Relaxed structures from a DFT study of the ligand transfer F* + AlCl2(CH3) → Cl* + AlFCl(CH3), which hands Cl to a top Zr atom (originally bonded to 6 F) on β-ZrF4(100)

They can include metastable forms and reference structures, such as a clean host or a free molecule. Learned potentials proposed many of the starting structures, and made any amorphous part.

A slab (AlCCl2F128H3Zr32), relaxed in r2SCAN+rVV10 with the first 54 atoms held:
167
Lattice="12.5928 0 0 3.1541 12.1914 0 0 0 30" pbc="T T F"
F 8.293 0.229 6.013
F 3.203 1.425 6
F 3.574 6.325 6.014
F 11.076 7.521 6
F 10.513 4.226 6.604
F 6.764 6.041 6.618
F 5.794 10.322 6.604
F 14.638 12.137 6.617
F 1.495 4.386 6.896
F 9.369 10.482 6.896
F 5.878 0.895 7.079
F 13.751 6.991 7.079
F 4.005 3.724 7.285
F 11.879 9.819 7.285
Zr 4.113 1.719 7.613
Zr 2.83 5.574 7.57
Zr 11.987 7.815 7.613
Zr 10.704 11.67 7.57
F 10.845 2.102 8.087
F 6.126 8.197 8.088
F 8.74 5.354 8.188
F 4.021 11.45 8.188
F 11.486 5.972 8.32
F 6.767 12.068 8.32
F 4.787 5.819 8.4
F 12.66 11.915 8.4
Zr 11.532 0.152 8.48
Zr 10.416 4.125 8.471
Zr 6.812 6.248 8.48
Zr 5.697 10.221 8.471
F 7.436 0.999 9.049
F 2.662 2.151 9
F 2.717 7.094 9.049
F 10.536 8.247 9.001
F 0.376 1.393 9.327
F 5.309 2.244 9.284
F 8.855 3.015 9.265
F 12.305 3.808 9.312
F 6.688 4.335 9.289
F 8.249 7.488 9.327
F 13.182 8.34 9.285
F 4.135 9.111 9.265
F 7.586 9.904 9.312
F 14.561 10.431 9.289
F 2.225 4.56 9.396
F 10.1 10.656 9.396
F 10.72 0.757 10.428
Zr 7.088 2.545 10.386
Zr 1.327 2.974 10.4
F 10.132 5.055 10.414
F 6.001 6.853 10.428
Zr 2.369 8.641 10.386
Zr 9.201 9.069 10.4
F 5.413 11.15 10.414
F 6.204 0.961 11.448
F 14.069 7.044 11.424
F 9.709 7.287 11.446
F 1.835 1.195 11.46
F 8.64 1.643 11.486
F 3.096 3.357 11.488
F 8.031 4.053 11.455
F 13.402 4.637 11.547
F 3.916 7.731 11.496
F 10.967 9.437 11.485
F 13.497 9.57 11.55
F 3.311 10.143 11.475
F 8.66 10.745 11.532
F 12.286 2.456 11.572
F 5.622 3.477 11.557
F 7.569 8.549 11.564
Zr 9.381 5.389 12.338
F 12.211 0.088 12.368
Zr 10.609 1.462 12.365
F 10.294 3.483 12.389
F 7.49 6.189 12.359
Zr 5.884 7.559 12.368
F 5.58 9.58 12.359
Zr 4.663 11.484 12.351
F 12.959 11.784 12.734
F 5.089 5.685 12.772
F 11.389 5.685 12.774
F 6.66 11.783 12.792
F 10.562 11.273 13.105
F 4.603 1.787 13.175
Zr 4.295 3.812 13.174
F 2.692 5.194 13.169
Zr 13.404 5.999 13.154
F 12.466 7.888 13.152
Zr 12.176 9.918 13.166
Zr 8.681 12.08 13.155
F 2.183 7.42 13.902
F 1.472 0.638 13.993
F 6.91 1.235 13.985
F 9.291 1.774 13.967
F 2.616 2.844 13.994
F 13.057 4.054 14.036
F 8.611 4.333 14.005
F 9.38 6.746 13.955
F 4.602 7.905 14.002
F 10.525 8.943 14.021
F 8.362 10.147 14.021
F 3.973 10.398 14.049
F 11.795 1.832 14.105
F 6.236 3.635 14.055
F 7.096 7.965 14.063
F 14.092 9.781 14.057
F 4.88 0.182 15.103
Zr 0.961 2.33 15.139
Zr 7.823 2.713 15.11
F 4.178 4.528 15.122
F 12.803 6.303 15.103
Zr 8.86 8.407 15.11
Zr 3.08 8.826 15.129
F 12.008 10.705 15.1
F 9.598 3.202 16.049
F 3.42 6.948 16.109
F 8.26 0.945 16.24
F 2.67 1.506 16.164
F 6.075 2.223 16.214
F 8.078 6.808 16.211
F 10.495 7.55 16.181
F 13.936 8.341 16.233
F 1.883 3.9 16.25
F 9.725 9.983 16.251
F 0.332 0.711 16.395
F 12.172 3.082 16.443
F 4.786 9.019 16.36
F 7.406 9.186 16.409
F 2.72 10.428 16.365
F 7.396 4.246 16.5
Zr 4.506 1.146 17.032
Zr 3.332 5.12 17.052
F 11.459 5.361 17.085
Zr 12.37 7.215 17.058
Zr 11.196 11.212 17.057
F 6.712 11.46 17.093
F 5.386 5.711 17.151
F 11.908 9.261 17.346
F 13.238 11.582 17.264
F 4.122 3.202 17.389
F 9.348 12.159 17.412
F 14.077 6.063 17.473
Zr 10.614 3.594 17.898
Zr 7.3 5.75 17.88
Zr 6.07 9.681 17.922
Zr 15.164 11.895 17.948
F 11.037 1.537 18.006
F 4.504 11.029 18.129
F 9.259 5.38 18.187
F 6.855 7.679 18.354
F 8.949 2.941 18.61
F 4.246 1.069 18.888
F 3.51 5.247 18.91
F 12.094 7.178 18.911
F 11.25 11.273 18.933
F 4.665 8.694 19.15
Cl 14.437 9.789 19.283
F 11.693 3.862 19.417
F 7.115 10.134 19.416
F 6.801 5.038 19.537
F 12.555 0.349 19.631
Al 3.603 9.06 20.559
H 4.897 11.221 21.032
Cl 2.918 7.238 21.316
C 4.427 10.432 21.622
H 5.194 9.996 22.267
H 3.693 10.913 22.272

A slab (AlCCl2F128H3Zr32), relaxed in r2SCAN+rVV10 with the first 54 atoms held:
167
Lattice="12.5928 0 0 3.1541 12.1914 0 0 0 30" pbc="T T F"
F 8.293 0.229 6.013
F 3.203 1.425 6
F 3.574 6.325 6.014
F 11.076 7.521 6
F 10.513 4.226 6.604
F 6.764 6.041 6.618
F 5.794 10.322 6.604
F 14.638 12.137 6.618
F 1.495 4.386 6.896
F 9.369 10.482 6.896
F 5.878 0.895 7.079
F 13.751 6.991 7.079
F 4.005 3.724 7.285
F 11.879 9.819 7.285
Zr 4.113 1.719 7.613
Zr 2.83 5.574 7.57
Zr 11.987 7.815 7.613
Zr 10.704 11.67 7.57
F 10.845 2.102 8.087
F 6.126 8.197 8.088
F 8.74 5.354 8.188
F 4.021 11.45 8.188
F 11.486 5.972 8.32
F 6.767 12.068 8.32
F 4.787 5.819 8.4
F 12.66 11.915 8.4
Zr 11.532 0.152 8.48
Zr 10.416 4.125 8.471
Zr 6.812 6.248 8.48
Zr 5.697 10.221 8.471
F 7.436 0.999 9.049
F 2.662 2.151 9
F 2.717 7.094 9.049
F 10.536 8.247 9.001
F 0.376 1.393 9.327
F 5.309 2.244 9.284
F 8.855 3.015 9.265
F 12.305 3.808 9.312
F 6.688 4.335 9.289
F 8.249 7.488 9.327
F 13.182 8.34 9.285
F 4.135 9.111 9.265
F 7.586 9.904 9.312
F 14.561 10.431 9.289
F 2.225 4.56 9.396
F 10.1 10.656 9.396
F 10.72 0.757 10.428
Zr 7.088 2.545 10.386
Zr 1.327 2.974 10.4
F 10.132 5.055 10.414
F 6.001 6.853 10.428
Zr 2.369 8.641 10.386
Zr 9.201 9.069 10.4
F 5.413 11.15 10.414
F 6.207 0.961 11.45
F 14.069 7.046 11.429
F 9.71 7.287 11.446
F 1.834 1.195 11.459
F 8.641 1.645 11.487
F 3.097 3.354 11.487
F 8.031 4.054 11.455
F 13.401 4.638 11.546
F 3.915 7.731 11.493
F 10.967 9.439 11.486
F 13.496 9.569 11.55
F 3.31 10.145 11.474
F 8.662 10.745 11.533
F 12.285 2.456 11.573
F 5.623 3.477 11.556
F 7.569 8.55 11.565
Zr 9.381 5.389 12.339
F 12.211 0.089 12.37
Zr 10.609 1.462 12.366
F 10.294 3.484 12.393
F 7.491 6.19 12.359
Zr 5.884 7.559 12.367
F 5.578 9.58 12.358
Zr 4.663 11.484 12.351
F 12.959 11.782 12.734
F 5.091 5.684 12.769
F 11.39 5.686 12.775
F 6.66 11.783 12.791
F 10.561 11.273 13.113
F 4.602 1.787 13.17
Zr 4.296 3.812 13.172
F 2.693 5.192 13.159
Zr 13.404 5.997 13.155
F 12.469 7.888 13.159
Zr 12.176 9.917 13.167
Zr 8.679 12.08 13.156
F 2.181 7.407 13.919
F 1.474 0.643 13.994
F 6.907 1.236 13.988
F 9.29 1.772 13.967
F 2.622 2.846 14
F 13.061 4.053 14.034
F 8.606 4.33 14.005
F 9.377 6.745 13.957
F 4.595 7.902 13.993
F 10.522 8.94 14.019
F 8.358 10.147 14.022
F 3.972 10.404 14.045
F 11.795 1.834 14.107
F 6.231 3.633 14.06
F 7.092 7.965 14.065
F 14.098 9.778 14.052
F 4.874 0.185 15.102
Zr 0.962 2.33 15.141
Zr 7.823 2.711 15.111
F 4.175 4.545 15.118
F 12.794 6.297 15.105
Zr 8.856 8.408 15.112
Zr 3.084 8.832 15.128
F 12.015 10.697 15.102
F 9.603 3.202 16.046
F 3.434 6.967 16.127
F 8.26 0.944 16.241
F 2.667 1.514 16.172
F 6.07 2.224 16.217
F 1.888 3.91 16.245
F 8.075 6.806 16.209
F 10.491 7.547 16.185
F 13.931 8.339 16.229
F 9.729 9.984 16.245
F 4.81 9.046 16.319
F 0.331 0.707 16.397
F 12.18 3.084 16.448
F 7.411 9.19 16.418
F 2.72 10.419 16.375
F 7.404 4.24 16.503
Zr 4.504 1.144 17.036
Zr 3.341 5.126 17.044
F 11.461 5.362 17.095
F 5.396 5.701 17.138
Zr 12.37 7.217 17.051
Zr 11.197 11.211 17.06
F 6.695 11.468 17.098
F 13.238 11.575 17.27
F 4.117 3.211 17.397
F 11.901 9.255 17.353
F 9.346 12.155 17.406
F 14.085 6.064 17.467
Zr 10.612 3.591 17.897
Zr 7.305 5.747 17.879
Zr 6.065 9.677 17.929
F 11.021 1.537 17.991
Zr 15.166 11.896 17.956
F 4.494 11.011 18.143
F 9.263 5.386 18.194
F 6.852 7.667 18.352
F 8.942 2.949 18.608
F 4.266 1.077 18.893
F 3.527 5.302 18.906
F 12.143 7.176 18.915
F 11.245 11.273 18.935
F 4.613 8.609 19.051
Cl 14.418 9.797 19.301
F 11.69 3.858 19.42
F 7.193 10.1 19.363
F 6.786 5.044 19.538
F 12.558 0.387 19.616
Al 3.543 8.851 20.478
H 2.14 6.728 20.6
C 2.868 7.227 21.243
H 3.667 6.51 21.449
Cl 4.559 10.339 21.549
H 2.374 7.45 22.192

A slab (AlCCl2F128H3Zr32), relaxed in r2SCAN+rVV10 with the first 54 atoms held:
167
Lattice="12.5928 0 0 3.1541 12.1914 0 0 0 30" pbc="T T F"
F 8.293 0.229 6.013
F 3.203 1.425 6
F 3.574 6.325 6.014
F 11.076 7.521 6
F 10.513 4.226 6.604
F 6.764 6.041 6.618
F 5.794 10.322 6.604
F 14.638 12.137 6.617
F 1.495 4.386 6.896
F 9.369 10.482 6.896
F 5.878 0.895 7.079
F 13.751 6.991 7.079
F 4.005 3.724 7.285
F 11.879 9.819 7.285
Zr 4.113 1.719 7.613
Zr 2.83 5.574 7.57
Zr 11.987 7.815 7.613
Zr 10.704 11.67 7.57
F 10.845 2.102 8.087
F 6.126 8.197 8.088
F 8.74 5.354 8.188
F 4.021 11.45 8.188
F 11.486 5.972 8.32
F 6.767 12.068 8.32
F 4.787 5.819 8.4
F 12.66 11.915 8.4
Zr 11.532 0.152 8.48
Zr 10.416 4.125 8.471
Zr 6.812 6.248 8.48
Zr 5.697 10.221 8.471
F 7.436 0.999 9.049
F 2.662 2.151 9
F 2.717 7.094 9.049
F 10.536 8.247 9.001
F 0.376 1.393 9.327
F 5.309 2.244 9.284
F 8.855 3.015 9.265
F 12.305 3.808 9.312
F 6.688 4.335 9.289
F 8.249 7.488 9.327
F 13.182 8.34 9.285
F 4.135 9.111 9.265
F 7.586 9.904 9.312
F 14.561 10.431 9.289
F 2.225 4.56 9.396
F 10.1 10.656 9.396
F 10.72 0.757 10.428
Zr 7.088 2.545 10.386
Zr 1.327 2.974 10.4
F 10.132 5.055 10.414
F 6.001 6.853 10.428
Zr 2.369 8.641 10.386
Zr 9.201 9.069 10.4
F 5.413 11.15 10.414
F 1.832 1.197 11.446
F 14.094 7.046 11.442
F 9.703 7.284 11.447
F 6.206 0.963 11.456
F 8.64 1.646 11.493
F 3.1 3.346 11.487
F 8.027 4.054 11.464
F 3.925 7.743 11.486
F 10.959 9.424 11.5
F 3.31 10.153 11.457
F 8.66 10.744 11.529
F 12.277 2.464 11.561
F 5.62 3.475 11.553
F 13.403 4.639 11.553
F 7.563 8.556 11.562
F 13.5 9.578 11.556
Zr 9.383 5.392 12.344
Zr 4.66 11.487 12.343
F 12.21 0.1 12.362
Zr 10.609 1.465 12.366
F 10.286 3.487 12.393
F 7.497 6.194 12.371
Zr 5.888 7.564 12.371
F 5.575 9.589 12.389
F 12.962 11.786 12.745
F 5.099 5.683 12.758
F 11.391 5.68 12.773
F 6.667 11.784 12.772
F 2.699 5.193 13.14
F 12.479 7.881 13.124
F 10.556 11.255 13.102
F 4.619 1.79 13.195
Zr 4.297 3.817 13.166
Zr 13.405 5.998 13.165
Zr 12.178 9.914 13.174
Zr 8.675 12.067 13.161
F 1.502 0.659 13.955
F 6.919 1.218 13.989
F 9.295 1.789 13.987
F 2.639 2.856 14.006
F 6.245 3.644 14.045
F 8.619 4.336 14.033
F 9.394 6.755 13.964
F 2.173 7.366 13.992
F 4.571 7.892 13.967
F 8.391 10.113 14.019
F 3.89 10.433 14.013
F 11.808 1.875 14.077
F 13.075 4.077 14.059
F 7.091 7.966 14.079
F 10.581 8.922 14.098
F 14.074 9.746 14.092
F 4.863 0.136 15.1
Zr 0.984 2.318 15.135
Zr 7.795 2.71 15.098
F 4.192 4.583 15.11
F 12.712 6.322 15.108
Zr 8.861 8.396 15.147
Zr 3.113 8.838 15.147
F 12.019 10.768 15.084
F 9.646 3.22 16.065
F 4.892 9.254 16.105
F 0.26 0.684 16.229
F 2.648 1.481 16.171
F 6.024 2.203 16.158
F 1.896 3.91 16.242
F 8.055 6.744 16.184
F 3.527 7.018 16.182
F 8.272 1.016 16.274
F 10.466 7.512 16.277
F 13.967 8.316 16.256
F 9.772 9.973 16.263
F 12.181 3.058 16.47
F 7.457 9.148 16.475
F 2.687 10.373 16.495
F 7.424 4.175 16.553
Zr 3.357 5.131 17.05
Zr 11.242 11.239 17.045
Zr 4.494 1.103 17.056
Zr 12.389 7.237 17.052
F 11.541 5.327 17.205
F 5.424 5.681 17.219
F 6.698 11.471 17.214
F 13.291 11.665 17.182
F 11.97 9.281 17.328
F 4.1 3.197 17.359
F 14.103 6.065 17.429
F 9.386 12.153 17.37
Zr 10.608 3.565 17.823
Zr 7.333 5.733 17.914
Zr 15.218 11.899 17.943
Zr 6.003 9.545 17.964
F 11.092 1.554 18.14
F 9.316 5.313 18.16
F 4.43 10.923 18.215
F 7.119 7.641 18.467
F 4.645 8.329 18.548
F 9.028 2.914 18.664
F 4.463 1.15 18.928
F 3.455 5.198 18.924
F 12.19 7.203 18.922
F 11.32 11.297 18.915
Cl 1.173 1.381 19.197
F 11.875 3.782 19.44
F 14.617 11.066 19.506
F 6.895 4.942 19.554
F 6.838 10.096 19.559
Al 12.749 2.773 20.676
H 2.217 4.235 20.907
Cl 11.181 1.689 21.552
C 1.459 3.842 21.588
H 13.581 4.693 22.085
H 1.975 3.261 22.356
